Relaxed structures from a DFT study of SF6 adsorbed on fluorinated rutile TiO2(110), with 5.2 terminal F and 5.2 bridging F per nm²

They can include metastable forms and reference structures, such as a clean host or a free molecule. Learned potentials proposed many of the starting structures, and made any amorphous part.

A slab (F18H12O72STi36), relaxed in r2SCAN+rVV10 with the first 54 atoms held:
139
Lattice="10.9719 0 0 3.3121 10.4601 0 0 0 32" pbc="T T F"
H 0.694 0.504 5
H 3.074 2.247 5
H 5.455 3.991 5
H 7.835 5.734 5
H 10.216 7.477 5
H 12.597 9.221 5
H 6.2 1.511 5.433
O 2.484 1.582 5.391
O 4.865 3.325 5.391
H 8.581 3.255 5.433
H 10.962 4.998 5.433
O 7.245 5.068 5.391
H 2.371 6.741 5.433
O 9.626 6.812 5.391
H 4.751 8.485 5.433
O 12.007 8.555 5.391
H 7.132 10.228 5.433
O 3.415 10.299 5.391
O 6.676 0.872 6.001
O 9.057 2.615 6.001
O 11.438 4.358 6.001
O 2.846 6.102 6.001
O 5.227 7.845 6.001
O 7.608 9.588 6.001
Ti 0 0 7.27
Ti 5.486 0 7.27
O 9.032 0.152 7.27
O 4.321 1.591 7.27
Ti 2.381 1.743 7.27
Ti 7.867 1.743 7.27
O 11.413 1.895 7.27
O 6.701 3.335 7.27
Ti 4.761 3.487 7.27
Ti 10.247 3.487 7.27
O 2.821 3.639 7.27
O 9.082 5.078 7.27
Ti 1.656 5.23 7.27
Ti 7.142 5.23 7.27
O 5.202 5.382 7.27
O 11.463 6.821 7.27
Ti 4.037 6.973 7.27
Ti 9.523 6.973 7.27
O 7.583 7.125 7.27
O 2.871 8.565 7.27
Ti 6.417 8.717 7.27
Ti 11.903 8.717 7.27
O 9.963 8.869 7.27
O 5.252 10.308 7.27
O 6.676 0.872 8.538
O 9.057 2.615 8.538
O 11.438 4.358 8.538
O 2.846 6.102 8.538
O 5.227 7.845 8.538
O 7.608 9.588 8.538
O 2.405 1.734 9.28
O 4.786 3.478 9.28
O 7.167 5.221 9.28
O 9.547 6.965 9.28
O 11.928 8.709 9.28
O 3.337 10.451 9.28
O 8.62 0.723 10.53
Ti 6.677 0.852 10.498
O 4.76 0.998 10.543
O 11.001 2.466 10.529
Ti 9.059 2.596 10.498
O 7.141 2.741 10.545
O 2.409 4.209 10.53
Ti 11.44 4.339 10.499
O 9.522 4.485 10.543
O 4.789 5.952 10.529
Ti 2.848 6.083 10.498
O 11.902 6.228 10.544
O 7.17 7.696 10.53
Ti 5.228 7.826 10.498
O 3.311 7.971 10.544
O 9.551 9.439 10.528
Ti 7.61 9.569 10.498
O 5.692 9.714 10.544
Ti 1.157 0.824 10.572
Ti 3.538 2.567 10.574
Ti 5.918 4.31 10.573
Ti 8.299 6.054 10.573
Ti 10.68 7.797 10.574
Ti 13.06 9.541 10.573
O 2.397 1.735 11.822
O 4.777 3.477 11.822
O 7.158 5.221 11.821
O 9.539 6.965 11.822
O 11.918 8.708 11.822
O 3.328 10.451 11.821
O 6.693 0.85 12.519
O 9.081 2.6 12.519
O 11.458 4.34 12.522
O 2.866 6.083 12.522
O 5.244 7.825 12.519
O 7.631 9.572 12.52
Ti 7.936 1.66 13.704
Ti 10.316 3.403 13.716
Ti 1.724 5.146 13.712
Ti 4.104 6.889 13.715
Ti 6.484 8.631 13.706
Ti 8.864 10.377 13.719
O 9.033 0.163 13.774
O 4.36 1.548 13.806
O 11.413 1.907 13.779
O 6.74 3.293 13.796
O 2.822 3.65 13.78
O 9.122 5.036 13.801
O 5.202 5.394 13.779
O 11.501 6.78 13.802
O 7.583 7.136 13.775
O 2.91 8.522 13.8
O 9.963 8.882 13.785
O 5.291 10.266 13.797
Ti 2.439 1.671 13.905
Ti 4.821 3.415 13.904
Ti 7.202 5.157 13.901
Ti 9.581 6.902 13.905
Ti 11.962 8.646 13.905
Ti 3.371 10.387 13.901
F 6.706 0.861 15.011
F 9.076 2.595 15.018
F 11.459 4.341 15.021
F 2.867 6.083 15.021
F 5.249 7.828 15.018
F 7.619 9.563 15.014
F 10.967 0.02 15.653
F 2.373 1.761 15.657
F 4.76 3.51 15.656
F 7.137 5.249 15.653
F 9.515 6.992 15.657
F 11.903 8.738 15.657
F 4.829 0.926 17.138
F 9.465 9.591 17.188
F 6.904 1.091 17.929
S 5.659 0.182 18.255
F 7.727 9.734 18.569
F 5.167 1.231 19.315
F 9.8 9.901 19.365

A slab (F18H12O72STi36), relaxed in r2SCAN+rVV10 with the first 54 atoms held:
139
Lattice="10.9719 0 0 3.3121 10.4601 0 0 0 32" pbc="T T F"
H 0.694 0.504 5
H 3.074 2.247 5
H 5.455 3.991 5
H 7.835 5.734 5
H 10.216 7.477 5
H 12.597 9.221 5
H 6.2 1.511 5.433
O 2.484 1.582 5.391
O 4.865 3.325 5.391
H 8.581 3.255 5.433
H 10.962 4.998 5.433
O 7.245 5.068 5.391
H 2.371 6.741 5.433
O 9.626 6.812 5.391
H 4.751 8.485 5.433
O 12.007 8.555 5.391
H 7.132 10.228 5.433
O 3.415 10.299 5.391
O 6.676 0.872 6.001
O 9.057 2.615 6.001
O 11.438 4.358 6.001
O 2.846 6.102 6.001
O 5.227 7.845 6.001
O 7.608 9.588 6.001
Ti 0 0 7.27
Ti 5.486 0 7.27
O 9.032 0.152 7.27
O 4.321 1.591 7.27
Ti 2.381 1.743 7.27
Ti 7.867 1.743 7.27
O 11.413 1.895 7.27
O 6.701 3.335 7.27
Ti 4.761 3.487 7.27
Ti 10.247 3.487 7.27
O 2.821 3.639 7.27
O 9.082 5.078 7.27
Ti 1.656 5.23 7.27
Ti 7.142 5.23 7.27
O 5.202 5.382 7.27
O 11.463 6.821 7.27
Ti 4.037 6.973 7.27
Ti 9.523 6.973 7.27
O 7.583 7.125 7.27
O 2.871 8.565 7.27
Ti 6.417 8.717 7.27
Ti 11.903 8.717 7.27
O 9.963 8.869 7.27
O 5.252 10.308 7.27
O 6.676 0.872 8.538
O 9.057 2.615 8.538
O 11.438 4.358 8.538
O 2.846 6.102 8.538
O 5.227 7.845 8.538
O 7.608 9.588 8.538
O 2.406 1.734 9.28
O 4.786 3.476 9.28
O 7.168 5.221 9.28
O 9.548 6.963 9.28
O 11.928 8.707 9.28
O 3.338 10.45 9.28
O 8.619 0.723 10.527
Ti 6.68 0.851 10.499
O 4.761 0.998 10.546
O 11 2.466 10.528
Ti 9.059 2.595 10.498
O 7.141 2.741 10.545
O 2.409 4.209 10.528
Ti 11.441 4.337 10.498
O 9.522 4.484 10.545
O 4.789 5.952 10.527
Ti 2.849 6.082 10.498
O 11.903 6.228 10.545
O 7.17 7.696 10.529
Ti 5.23 7.824 10.499
O 3.311 7.971 10.545
O 9.551 9.439 10.529
Ti 7.61 9.568 10.498
O 5.692 9.714 10.546
Ti 1.156 0.824 10.574
Ti 3.539 2.568 10.57
Ti 5.918 4.311 10.576
Ti 8.299 6.054 10.571
Ti 10.681 7.798 10.573
Ti 13.061 9.541 10.573
O 2.395 1.737 11.822
O 4.772 3.485 11.822
O 7.153 5.226 11.821
O 9.536 6.968 11.821
O 11.916 8.713 11.821
O 3.322 10.459 11.822
O 6.699 0.854 12.521
O 9.075 2.595 12.52
O 11.458 4.34 12.518
O 2.868 6.084 12.521
O 5.246 7.824 12.521
O 7.627 9.571 12.52
Ti 5.451 0.056 13.71
Ti 7.833 1.796 13.715
Ti 10.211 3.542 13.708
Ti 12.593 5.287 13.71
Ti 4.004 7.026 13.714
Ti 6.382 8.772 13.711
O 9.03 0.166 13.812
O 4.365 1.555 13.758
O 11.414 1.912 13.818
O 6.738 3.295 13.771
O 2.816 3.65 13.82
O 9.116 5.038 13.762
O 5.199 5.395 13.812
O 11.502 6.785 13.763
O 7.581 7.139 13.81
O 2.909 8.527 13.771
O 9.961 8.882 13.81
O 5.284 10.263 13.758
Ti 10.947 0.041 13.907
Ti 2.355 1.786 13.896
Ti 4.737 3.528 13.907
Ti 7.117 5.272 13.904
Ti 9.496 7.017 13.901
Ti 11.878 8.759 13.903
F 6.687 0.864 15.02
F 9.07 2.611 15.019
F 11.434 4.372 15.007
F 2.856 6.096 15.019
F 5.24 7.839 15.02
F 7.617 9.586 15.017
F 2.47 1.63 15.642
F 4.812 3.425 15.658
F 7.196 5.171 15.654
F 9.582 6.904 15.651
F 11.955 8.655 15.654
F 3.367 10.405 15.658
F 11.334 2.721 17.234
F 2.177 4.025 17.158
F 11.206 4.853 17.861
S 12.104 3.626 18.272
F 2.029 2.401 18.671
F 1.897 4.531 19.306
F 11.062 3.234 19.382

A slab (F18H12O72STi36), relaxed in r2SCAN+rVV10 with the first 54 atoms held:
139
Lattice="10.9719 0 0 3.3121 10.4601 0 0 0 32" pbc="T T F"
H 0.694 0.504 5
H 3.074 2.247 5
H 5.455 3.991 5
H 7.835 5.734 5
H 10.216 7.477 5
H 12.597 9.221 5
H 6.2 1.511 5.433
O 2.484 1.582 5.391
O 4.865 3.325 5.391
H 8.581 3.255 5.433
H 10.962 4.998 5.433
O 7.245 5.068 5.391
H 2.371 6.741 5.433
O 9.626 6.812 5.391
H 4.751 8.485 5.433
O 12.007 8.555 5.391
H 7.132 10.228 5.433
O 3.415 10.299 5.391
O 6.676 0.872 6.001
O 9.057 2.615 6.001
O 11.438 4.358 6.001
O 2.846 6.102 6.001
O 5.227 7.845 6.001
O 7.608 9.588 6.001
Ti 0 0 7.27
Ti 5.486 0 7.27
O 9.032 0.152 7.27
O 4.321 1.591 7.27
Ti 2.381 1.743 7.27
Ti 7.867 1.743 7.27
O 11.413 1.895 7.27
O 6.701 3.335 7.27
Ti 4.761 3.487 7.27
Ti 10.247 3.487 7.27
O 2.821 3.639 7.27
O 9.082 5.078 7.27
Ti 1.656 5.23 7.27
Ti 7.142 5.23 7.27
O 5.202 5.382 7.27
O 11.463 6.821 7.27
Ti 4.037 6.973 7.27
Ti 9.523 6.973 7.27
O 7.583 7.125 7.27
O 2.871 8.565 7.27
Ti 6.417 8.717 7.27
Ti 11.903 8.717 7.27
O 9.963 8.869 7.27
O 5.252 10.308 7.27
O 6.676 0.872 8.538
O 9.057 2.615 8.538
O 11.438 4.358 8.538
O 2.846 6.102 8.538
O 5.227 7.845 8.538
O 7.608 9.588 8.538
O 2.405 1.734 9.28
O 4.786 3.478 9.28
O 7.167 5.221 9.28
O 9.547 6.964 9.28
O 11.928 8.708 9.28
O 3.337 10.451 9.28
O 8.619 0.722 10.529
Ti 6.678 0.853 10.499
O 4.761 0.997 10.544
O 11 2.466 10.53
Ti 9.058 2.596 10.498
O 7.141 2.741 10.544
O 2.409 4.209 10.528
Ti 11.44 4.339 10.498
O 9.522 4.484 10.545
O 4.79 5.953 10.53
Ti 2.848 6.082 10.498
O 11.903 6.228 10.543
O 7.171 7.696 10.529
Ti 5.229 7.826 10.498
O 3.312 7.971 10.545
O 9.551 9.439 10.53
Ti 7.61 9.569 10.498
O 5.692 9.715 10.544
Ti 1.157 0.824 10.572
Ti 3.538 2.567 10.574
Ti 5.918 4.311 10.573
Ti 8.3 6.054 10.573
Ti 10.68 7.797 10.574
Ti 13.06 9.541 10.573
O 2.397 1.735 11.822
O 4.776 3.478 11.822
O 7.158 5.221 11.821
O 9.539 6.964 11.822
O 11.919 8.707 11.822
O 3.328 10.451 11.821
O 6.697 0.852 12.522
O 9.074 2.593 12.519
O 11.462 4.341 12.52
O 2.864 6.08 12.52
O 5.251 7.829 12.519
O 7.629 9.569 12.522
Ti 7.934 1.658 13.716
Ti 10.314 3.401 13.704
Ti 1.723 5.147 13.719
Ti 4.106 6.889 13.706
Ti 6.486 8.632 13.716
Ti 8.866 10.375 13.712
O 9.032 0.162 13.78
O 4.359 1.549 13.801
O 11.413 1.906 13.775
O 6.74 3.291 13.8
O 2.821 3.651 13.785
O 9.121 5.035 13.796
O 5.203 5.393 13.775
O 11.503 6.778 13.805
O 7.583 7.137 13.779
O 2.911 8.522 13.796
O 9.964 8.879 13.78
O 5.292 10.265 13.8
Ti 2.439 1.671 13.905
Ti 4.82 3.415 13.905
Ti 7.202 5.157 13.901
Ti 9.582 6.9 13.904
Ti 11.963 8.644 13.905
Ti 3.372 10.387 13.901
F 6.696 0.853 15.021
F 9.08 2.597 15.018
F 11.449 4.334 15.012
F 2.876 6.09 15.014
F 5.247 7.825 15.018
F 7.629 9.57 15.021
F 10.967 0.018 15.653
F 2.373 1.757 15.657
F 4.759 3.506 15.657
F 7.138 5.248 15.653
F 9.514 6.989 15.656
F 11.901 8.736 15.657
F 11.962 6.135 17.145
F 2.307 4.334 17.182
F 11.188 4.202 17.934
S 12.429 5.117 18.256
F 2.699 6.031 18.566
F 11.581 5.897 19.323
F 1.922 4.101 19.36

A slab (F18H12O72STi36), relaxed in r2SCAN+rVV10 with the first 54 atoms held:
139
Lattice="10.9719 0 0 3.3121 10.4601 0 0 0 32" pbc="T T F"
H 0.694 0.504 5
H 3.074 2.247 5
H 5.455 3.991 5
H 7.835 5.734 5
H 10.216 7.477 5
H 12.597 9.221 5
H 6.2 1.511 5.433
O 2.484 1.582 5.391
O 4.865 3.325 5.391
H 8.581 3.255 5.433
H 10.962 4.998 5.433
O 7.245 5.068 5.391
H 2.371 6.741 5.433
O 9.626 6.812 5.391
H 4.751 8.485 5.433
O 12.007 8.555 5.391
H 7.132 10.228 5.433
O 3.415 10.299 5.391
O 6.676 0.872 6.001
O 9.057 2.615 6.001
O 11.438 4.358 6.001
O 2.846 6.102 6.001
O 5.227 7.845 6.001
O 7.608 9.588 6.001
Ti 0 0 7.27
Ti 5.486 0 7.27
O 9.032 0.152 7.27
O 4.321 1.591 7.27
Ti 2.381 1.743 7.27
Ti 7.867 1.743 7.27
O 11.413 1.895 7.27
O 6.701 3.335 7.27
Ti 4.761 3.487 7.27
Ti 10.247 3.487 7.27
O 2.821 3.639 7.27
O 9.082 5.078 7.27
Ti 1.656 5.23 7.27
Ti 7.142 5.23 7.27
O 5.202 5.382 7.27
O 11.463 6.821 7.27
Ti 4.037 6.973 7.27
Ti 9.523 6.973 7.27
O 7.583 7.125 7.27
O 2.871 8.565 7.27
Ti 6.417 8.717 7.27
Ti 11.903 8.717 7.27
O 9.963 8.869 7.27
O 5.252 10.308 7.27
O 6.676 0.872 8.538
O 9.057 2.615 8.538
O 11.438 4.358 8.538
O 2.846 6.102 8.538
O 5.227 7.845 8.538
O 7.608 9.588 8.538
O 2.405 1.736 9.28
O 4.785 3.479 9.28
O 7.166 5.222 9.28
O 9.547 6.967 9.28
O 11.927 8.709 9.28
O 3.335 10.452 9.28
O 8.619 0.724 10.532
Ti 6.677 0.853 10.498
O 4.76 0.998 10.543
O 10.999 2.466 10.531
Ti 9.057 2.598 10.499
O 7.14 2.742 10.543
O 2.408 4.21 10.531
Ti 11.439 4.339 10.498
O 9.521 4.485 10.541
O 4.789 5.954 10.531
Ti 2.846 6.085 10.498
O 11.902 6.228 10.542
O 7.17 7.696 10.531
Ti 5.228 7.827 10.498
O 3.311 7.972 10.542
O 9.55 9.44 10.532
Ti 7.608 9.57 10.499
O 5.691 9.715 10.54
Ti 1.157 0.825 10.576
Ti 3.537 2.568 10.572
Ti 5.918 4.312 10.572
Ti 8.299 6.055 10.574
Ti 10.678 7.798 10.573
Ti 13.061 9.543 10.571
O 2.396 1.732 11.821
O 4.777 3.478 11.821
O 7.159 5.22 11.822
O 9.541 6.961 11.822
O 11.918 8.709 11.822
O 3.33 10.448 11.822
O 6.693 0.857 12.52
O 9.075 2.604 12.521
O 11.452 4.344 12.521
O 2.862 6.088 12.518
O 5.245 7.833 12.521
O 7.621 9.575 12.521
Ti 7.934 1.66 13.711
Ti 10.312 3.405 13.715
Ti 1.723 5.145 13.71
Ti 4.105 6.889 13.709
Ti 6.483 8.636 13.715
Ti 8.865 10.376 13.711
O 9.036 0.172 13.765
O 4.358 1.552 13.803
O 11.41 1.908 13.778
O 6.737 3.295 13.804
O 2.818 3.65 13.769
O 9.12 5.039 13.806
O 5.204 5.397 13.769
O 11.503 6.784 13.813
O 7.582 7.14 13.778
O 2.905 8.522 13.812
O 9.954 8.879 13.764
O 5.288 10.268 13.806
Ti 2.438 1.673 13.904
Ti 4.819 3.415 13.901
Ti 7.199 5.16 13.904
Ti 9.579 6.904 13.907
Ti 11.961 8.646 13.895
Ti 3.368 10.391 13.907
F 6.699 0.851 15.018
F 9.075 2.597 15.02
F 11.46 4.34 15.02
F 2.881 6.065 15.007
F 5.245 7.825 15.02
F 7.628 9.572 15.02
F 11.854 8.797 15.642
F 10.959 0.023 15.659
F 2.371 1.772 15.655
F 4.743 3.523 15.651
F 7.13 5.256 15.655
F 9.514 7.002 15.658
F 12.161 6.416 17.176
F 3.001 7.724 17.227
F 3.14 5.596 17.864
S 2.244 6.824 18.277
F 12.32 8.049 18.679
F 12.464 5.924 19.324
F 3.296 7.225 19.374
